Relaxed crystal structures

CaFeSn(PO4)3 (R3c), relaxed in r2SCAN+U:
{"group": "R3c", "cell": {"a": 8.639, "c": 21.997}, "sites": [["Ca", "6a", 0, 0, -0.0001], ["Fe", "6a", 0, 0, 0.1445], ["Sn", "6a", 0, 0, 0.35], ["P", "18b", 0.0013, 0.2936, 0.246], ["O", "18b", 0.0072, 0.1973, 0.1894], ["O", "18b", 0.0172, 0.184, 0.9134], ["O", "18b", 0.1423, 0.4566, 0.9719], ["O", "18b", 0.1686, 0.4789, 0.2472]]}

FeAlBP3O12 (P63), relaxed in r2SCAN+U:
{"group": "P6_3", "cell": {"a": 7.972, "c": 7.283}, "sites": [["Fe", "2b", "1/3", "2/3", 0.0485], ["Al", "2b", "1/3", "2/3", 0.4465], ["B", "2a", 0, 0, 0.2382], ["P", "6c", 0.3639, 0.3184, 0.2474], ["O", "6c", 0.1353, 0.1909, 0.238], ["O", "6c", 0.3943, 0.5246, 0.2602], ["O", "6c", 0.4491, 0.2879, 0.075], ["O", "6c", 0.4299, 0.2644, 0.421]]}

FeGaBP3O12 (P63), relaxed in r2SCAN+U:
{"group": "P6_3", "cell": {"a": 8, "c": 7.367}, "sites": [["Fe", "2b", "1/3", "2/3", 0.049], ["Ga", "2b", "1/3", "2/3", 0.4505], ["B", "2a", 0, 0, 0.2462], ["P", "6c", 0.3615, 0.3163, 0.2495], ["O", "6c", 0.1332, 0.191, 0.2462], ["O", "6c", 0.3971, 0.5241, 0.2552], ["O", "6c", 0.4368, 0.2759, 0.077], ["O", "6c", 0.4318, 0.2674, 0.421]]}

FeGa2(PO4)3 (Cmcm), relaxed in r2SCAN+U:
{"group": "Cmcm", "cell": {"a": 5.205, "b": 7.713, "c": 18.784}, "sites": [["Fe", "4a", 0, 0, 0], ["Ga", "8f", 0, 0.0009, 0.1675], ["P", "4c", 0, 0.6539, 0.25], ["P", "8f", 0, 0.3495, 0.0855], ["O", "8g", 0.2445, 0.5344, 0.25], ["O", "16h", 0.2445, 0.468, 0.0857], ["O", "8f", 0, 0.2449, 0.0172], ["O", "8f", 0, 0.2408, 0.1525], ["O", "8f", 0, 0.7606, 0.1825]]}

FeB2P3O12 (C2), relaxed in r2SCAN+U:
{"group": "C2", "cell": {"a": 8.254, "b": 4.464, "c": 10.435, "beta": 90.43}, "sites": [["Fe", "2a", 0, 0.0035, 0], ["B", "4c", 0.2423, 0.3237, 0.6542], ["P", "2b", 0, 0.0147, 0.5], ["P", "4c", 0.229, 0.3173, 0.1902], ["O", "4c", 0.0941, 0.2201, 0.5909], ["O", "4c", 0.0604, 0.2282, 0.144], ["O", "4c", 0.1152, 0.8041, 0.4285], ["O", "4c", 0.156, 0.7655, 0.9223], ["O", "4c", 0.2261, 0.6493, 0.2284], ["O", "4c", 0.2165, 0.6371, 0.6917]]}

FeAl2(PO4)3 (P-1), relaxed in r2SCAN+U:
{"group": "P-1", "cell": {"a": 6.178, "b": 7.659, "c": 8.753, "alpha": 98.36, "beta": 104.31, "gamma": 101.88}, "sites": [["Fe", "2i", 0.7574, 0.684, 0.4227], ["Al", "2i", 0.4647, 0.8974, 0.2051], ["Al", "2i", 0.987, 0.3021, 0.02], ["P", "2i", 0.0076, 1.0102, 0.2545], ["P", "2i", 0.1994, 0.5994, 0.3335], ["P", "2i", 0.5203, 0.2981, 0.1246], ["O", "2i", 0.6592, 0.467, 0.2488], ["O", "2i", 0.2665, 0.4423, 0.4017], ["O", "2i", 0.0733, 0.6994, 0.4291], ["O", "2i", 0.1718, 0.0882, 0.4205], ["O", "2i", 0.4305, 0.7382, 0.3397], ["O", "2i", 0.7729, 0.8918, 0.2609], ["O", "2i", 0.5076, 0.1291, 0.1991], ["O", "2i", 0.1292, 0.881, 0.1675], ["O", "2i", 0.3536, 0.733, 0.0121], ["O", "2i", 0.2848, 0.3138, 0.0359], ["O", "2i", 0.9585, 0.1507, 0.157], ["O", "2i", 0.0588, 0.534, 0.1502]]}

FeAlBP3O12 (P-3), relaxed in r2SCAN+U:
{"group": "P-3", "cell": {"a": 7.972, "c": 7.288}, "sites": [["Fe", "2d", "1/3", "2/3", 0.048], ["Al", "2d", "1/3", "2/3", 0.4461], ["B", "2c", 0, 0, 0.2614], ["P", "6g", 0.3642, 0.319, 0.2587], ["O", "6g", 0.1354, 0.1909, 0.2623], ["O", "6g", 0.3957, 0.5257, 0.2638], ["O", "6g", 0.4335, 0.2809, 0.0783], ["O", "6g", 0.4457, 0.2727, 0.4245]]}

FeAlBP3O12 (P-3), relaxed in PBE0:
{"group": "P-3", "cell": {"a": 8.013, "c": 7.29}, "sites": [["Fe", "2d", "1/3", "2/3", 0.0467], ["Al", "2d", "1/3", "2/3", 0.4459], ["B", "2c", 0, 0, 0.2608], ["P", "6g", 0.365, 0.3202, 0.2588], ["O", "6g", 0.1386, 0.1881, 0.2617], ["O", "6g", 0.3906, 0.5233, 0.2626], ["O", "6g", 0.4373, 0.2848, 0.0796], ["O", "6g", 0.4481, 0.2782, 0.425]]}

FeAl2(PO4)3 (R-3c), relaxed in r2SCAN+U:
{"group": "R-3c", "cell": {"a": 8.346, "c": 19.781}, "sites": [["Fe", "6b", 0, 0, 0], ["Al", "12c", 0, 0, 0.1432], ["P", "18e", 0.2897, 0, 0.25], ["O", "36f", 0.1922, 0.0033, 0.1866], ["O", "36f", 0.1783, 0.1624, 0.075]]}

FeScAl(PO4)3 (R3c), relaxed in r2SCAN+U:
{"group": "R3c", "cell": {"a": 8.502, "c": 20.331}, "sites": [["Sc", "6a", 0, 0, 0.0029], ["Fe", "6a", 0, 0, 0.1481], ["Al", "6a", 0, 0, 0.3565], ["P", "18b", -0.0058, 0.2886, 0.252], ["O", "18b", -0.0152, 0.1905, 0.189], ["O", "18b", 0.016, 0.177, 0.9251], ["O", "18b", 0.1465, 0.4756, 0.9794], ["O", "18b", 0.1642, 0.4806, 0.2428]]}

MgFeSi(PO4)3 (R3c), relaxed in r2SCAN+U:
{"group": "R3c", "cell": {"a": 8.354, "c": 19.994}, "sites": [["Mg", "6a", 0, 0, 0.004], ["Fe", "6a", 0, 0, 0.1435], ["Si", "6a", 0, 0, 0.3603], ["P", "18b", -0.0115, 0.2824, 0.252], ["O", "18b", -0.0272, 0.1803, 0.189], ["O", "18b", 0.0247, 0.1745, 0.9238], ["O", "18b", 0.1621, 0.4769, 0.9817], ["O", "18b", 0.1603, 0.4739, 0.2434]]}

MgFeGe(PO4)3 (R3c), relaxed in r2SCAN+U:
{"group": "R3c", "cell": {"a": 8.449, "c": 20.291}, "sites": [["Mg", "6a", 0, 0, 0.0029], ["Fe", "6a", 0, 0, 0.1431], ["Ge", "6a", 0, 0, 0.3582], ["P", "18b", -0.0063, 0.2884, 0.2499], ["O", "18b", -0.021, 0.1841, 0.1885], ["O", "18b", 0.0194, 0.1762, 0.9238], ["O", "18b", 0.1495, 0.4706, 0.9796], ["O", "18b", 0.1638, 0.4777, 0.242]]}

FeAl2(PO4)3 (R3c), relaxed in r2SCAN+U:
{"group": "R3c", "cell": {"a": 8.411, "c": 19.362}, "sites": [["Al", "6a", 0, 0, 0.002], ["Fe", "6a", 0, 0, 0.1471], ["Al", "6a", 0, 0, 0.358], ["P", "18b", -0.004, 0.2966, 0.2516], ["O", "18b", -0.0223, 0.1917, 0.1863], ["O", "18b", 0.0061, 0.1692, 0.9313], ["O", "18b", 0.1404, 0.4772, 0.9806], ["O", "18b", 0.1657, 0.4898, 0.2362]]}

FeAlBP3O12 (P-6), relaxed in r2SCAN+U:
{"group": "P-6", "cell": {"a": 7.992, "c": 7.25}, "sites": [["Fe", "2h", "1/3", "2/3", 0.2012], ["Al", "2i", "2/3", "1/3", 0.3039], ["B", "1a", 0, 0, 0], ["B", "1b", 0, 0, 0.5], ["P", "3j", 0.3715, 0.3168, 0], ["P", "3k", 0.6444, 0.6809, 0.5], ["O", "3j", 0.1437, 0.1872, 0], ["O", "3k", 0.873, 0.8073, 0.5], ["O", "3j", 0.4005, 0.5223, 0], ["O", "3k", 0.6114, 0.4736, 0.5], ["O", "6l", 0.4476, 0.277, 0.1752], ["O", "6l", 0.5694, 0.7243, 0.3265]]}
